Relaxed structures: Fm-3m SrS(100) on P21/c XeF3(11-1)

4 cells of SrS(100) on 1 of XeF3(11-1), with [01-1] along [101]; the film is strained by +1.1% and −0.5% in the plane and +0.1% along its normal. The learned potential PET-MAD placed the film on the substrate, for up to three pairs of terminations. DFT then relaxed up to 6 Å on each side of the interface, with the rest of the substrate held and the rest of the film rigid, and the same atoms of each slab alone.

The interface (60 F, 24 S, 24 Sr and 20 Xe atoms), relaxed in r2SCAN+rVV10:
128
Lattice="8.5985 0 0 -4.2245 8.4904 0 0 0 50.4" pbc="T T F"
F 3.622 5.154 7.388
F 3.429 0.892 7.518
F 5.802 2.201 8.182
F 1.167 6.408 8.21
F -0.324 3.966 8.396
F 3.192 8.123 8.481
Xe 2.492 5.153 9.002
Xe 0.317 0.867 9.051
Xe 4.624 0.906 9.087
Xe -1.783 5.136 9.157
F 1.817 2.098 9.622
F 3.791 3.904 9.833
F 5.342 6.303 9.912
F -0.787 8.084 9.966
F 5.874 0.888 10.628
F 1.379 5.13 10.637
F -0.785 2.967 11.388
F 3.251 7.236 11.462
F -2.916 8.441 12.121
F 3.798 1.701 12.162
F 5.334 4.105 12.169
F -1.232 5.856 12.287
Xe 2.337 2.842 12.971
Xe 6.636 2.842 12.971
Xe 0.225 7.088 12.971
Xe 4.524 7.088 12.971
F 1.692 8.303 13.648
F -0.656 1.601 13.777
F 0.869 3.989 13.759
F 3.352 5.741 13.807
F -2.768 6.915 14.441
F 5.464 2.69 14.549
F 3.434 0.632 15.197
F -1.157 4.897 15.305
F 1.321 6.072 15.939
F 0.955 1.722 15.969
F 3.804 7.824 15.987
F 2.982 3.51 16.098
Xe 2.262 0.48 16.776
Xe 6.561 0.48 16.776
Xe 0.15 4.725 16.776
Xe 4.449 4.725 16.776
F -2.682 5.94 17.453
F 5.094 1.626 17.564
F -1.022 3.378 17.612
F -0.656 7.729 17.582
F 1.456 4.553 18.246
F 1.09 0.327 18.354
F 3.434 6.76 19.002
F 3.067 2.535 19.11
F 5.546 3.709 19.744
F -0.57 5.462 19.792
F 0.955 7.849 19.774
F 7.206 1.148 19.903
Xe 0.075 2.362 20.58
Xe 4.374 2.362 20.58
Xe -2.037 6.608 20.58
Xe 2.262 6.608 20.58
F 1.507 3.652 21.177
F -3.518 7.755 21.323
F 3.188 1.025 21.413
F 3.546 5.397 21.458
F 5.674 2.122 22.007
F 1.066 6.458 22.142
F 2.936 8.453 22.844
F -1.327 4.66 23.178
F -1.763 7.507 23.41
F 1.789 2.426 23.49
F 4.249 2.918 24.197
Xe -0.266 8.466 24.282
Xe 1.82 4.167 24.369
Xe 3.959 8.225 24.498
Xe -1.558 4.603 25.219
F 5.474 0.795 25.408
F 1.453 5.995 25.525
F 0.032 2.25 25.937
F 4.265 5.261 26.046
Sr 4.438 2.89 26.415
F -3.665 8.006 26.369
F 3.083 1.055 26.998
Sr 0.966 1.633 27.835
S -1.702 4.404 27.813
Sr 0.596 6.258 27.762
Sr 4.576 6.236 28.05
S 6.541 0.223 28.406
S 2.439 4.173 28.363
F -2.604 7.974 28.925
S 4.768 1.05 29.101
Sr -1.539 3.976 30.976
S 4.905 1.777 31.111
Sr 2.558 3.962 31.126
S 0.49 6.123 31.118
Sr -1.701 8.103 31.068
S 0.461 1.795 31.184
S 4.815 5.931 31.211
Sr 2.791 8.071 31.244
Sr 0.481 1.746 34.155
Sr 4.78 1.746 34.155
S -1.65 3.869 34.155
S 2.649 3.869 34.155
Sr 0.518 5.991 34.155
Sr 4.817 5.991 34.155
S -1.613 8.114 34.155
S 2.687 8.114 34.155
S 0.481 1.746 37.172
S 4.78 1.746 37.172
Sr -1.65 3.869 37.172
Sr 2.649 3.869 37.172
S 0.518 5.991 37.172
S 4.817 5.991 37.172
Sr -1.613 8.114 37.172
Sr 2.687 8.114 37.172
Sr 0.486 1.75 40.19
Sr 4.785 1.75 40.19
S -1.647 3.873 40.175
S 2.652 3.873 40.175
Sr 0.523 5.995 40.19
Sr 4.822 5.995 40.19
S -1.61 8.118 40.175
S 2.689 8.118 40.175
Sr -1.647 3.871 43.127
Sr 2.652 3.871 43.127
Sr -1.609 8.117 43.127
Sr 2.69 8.117 43.127
S 0.484 1.75 43.172
S 4.783 1.75 43.172
S 0.521 5.995 43.172
S 4.82 5.995 43.172

The slab of P21/c XeF3(11-1) alone (60 F and 20 Xe atoms), relaxed in r2SCAN+rVV10:
80
Lattice="8.5985 0 0 -4.2245 8.4904 0 0 0 32" pbc="T T F"
F 3.622 5.154 6.617
F 3.429 0.892 6.747
F 5.802 2.201 7.411
F 1.167 6.408 7.438
F -0.324 3.966 7.624
F 3.192 8.123 7.709
Xe 2.492 5.153 8.231
Xe 0.317 0.867 8.279
Xe 4.624 0.906 8.315
Xe -1.783 5.136 8.386
F 1.817 2.098 8.85
F 3.791 3.904 9.061
F 5.342 6.303 9.14
F -0.787 8.084 9.195
F 5.874 0.888 9.857
F 1.379 5.13 9.866
F -0.785 2.967 10.616
F 3.251 7.236 10.691
F -2.916 8.441 11.349
F 3.798 1.701 11.391
F 5.334 4.105 11.398
F -1.232 5.856 11.515
Xe 2.337 2.842 12.199
Xe 6.636 2.842 12.199
Xe 0.225 7.088 12.199
Xe 4.524 7.088 12.199
F 1.692 8.303 12.877
F -0.656 1.601 13.006
F 0.869 3.989 12.988
F 3.352 5.741 13.036
F -2.768 6.915 13.67
F 5.464 2.69 13.777
F 3.434 0.632 14.426
F -1.157 4.897 14.533
F 0.955 1.722 15.197
F 1.321 6.072 15.167
F 3.804 7.824 15.216
F 2.982 3.51 15.326
Xe 2.262 0.48 16.004
Xe 6.561 0.48 16.004
Xe 0.15 4.725 16.004
Xe 4.449 4.725 16.004
F -2.682 5.94 16.681
F 5.094 1.626 16.792
F -1.022 3.378 16.84
F -0.656 7.729 16.811
F 1.456 4.553 17.474
F 1.09 0.327 17.582
F 3.434 6.76 18.231
F 3.067 2.535 18.338
F 5.546 3.709 18.972
F -0.57 5.462 19.02
F 0.955 7.849 19.002
F 7.206 1.148 19.131
Xe 0.075 2.362 19.809
Xe 4.374 2.362 19.809
Xe -2.037 6.608 19.809
Xe 2.262 6.608 19.809
F 1.531 3.573 20.492
F 3.21 1.024 20.647
F 3.555 5.372 20.625
F -3.495 7.748 20.599
F 5.651 2.192 21.29
F 1.087 6.472 21.375
F -1.024 4.371 22.141
F 7.252 0.094 22.175
F 1.103 1.343 22.808
F 3.587 3.124 22.903
F 5.141 5.482 22.895
F -1.469 7.334 23.091
Xe 2.111 4.3 23.613
Xe 8.53 0.023 23.675
Xe 4.235 0.064 23.706
Xe 6.435 4.264 23.742
F 5.713 1.281 24.318
F 0.647 5.472 24.325
F -0.84 3.062 24.56
F 3.137 7.215 24.56
F -3.07 8.436 25.197
F 5.27 4.184 25.307

The strained slab of Fm-3m SrS(100) alone (24 S and 24 Sr atoms), relaxed in r2SCAN+rVV10:
48
Lattice="8.5985 0 0 -4.2245 8.4904 0 0 0 28.8" pbc="T T F"
Sr 0.546 1.993 6.937
Sr 4.845 1.994 6.935
S -1.587 4.117 6.888
S 2.715 4.118 6.888
Sr 0.583 6.239 6.935
Sr 4.883 6.239 6.934
S -1.55 8.362 6.888
S 2.753 8.362 6.888
S 0.542 1.994 9.889
S 4.842 1.995 9.891
Sr -1.587 4.116 9.874
Sr 2.711 4.115 9.874
S 0.58 6.239 9.89
S 4.879 6.24 9.89
Sr -1.551 8.361 9.874
Sr 2.749 8.361 9.874
Sr 0.542 1.992 12.895
Sr 4.842 1.992 12.895
S -1.588 4.114 12.895
S 2.711 4.114 12.895
Sr 0.58 6.237 12.895
Sr 4.879 6.237 12.895
S -1.551 8.359 12.895
S 2.748 8.359 12.895
S 0.542 1.992 15.912
S 4.842 1.992 15.912
Sr -1.588 4.114 15.912
Sr 2.711 4.114 15.912
S 0.58 6.237 15.912
S 4.879 6.237 15.912
Sr -1.551 8.359 15.912
Sr 2.748 8.359 15.912
Sr 0.547 1.996 18.93
Sr 4.847 1.996 18.93
S -1.586 4.118 18.915
S 2.714 4.118 18.915
Sr 0.585 6.241 18.93
Sr 4.884 6.241 18.93
S -1.548 8.363 18.915
S 2.751 8.363 18.915
S 0.545 1.995 21.912
S 4.845 1.995 21.912
Sr -1.585 4.117 21.868
Sr 2.714 4.117 21.868
S 0.583 6.24 21.912
S 4.882 6.24 21.912
Sr -1.548 8.362 21.868
Sr 2.752 8.362 21.868
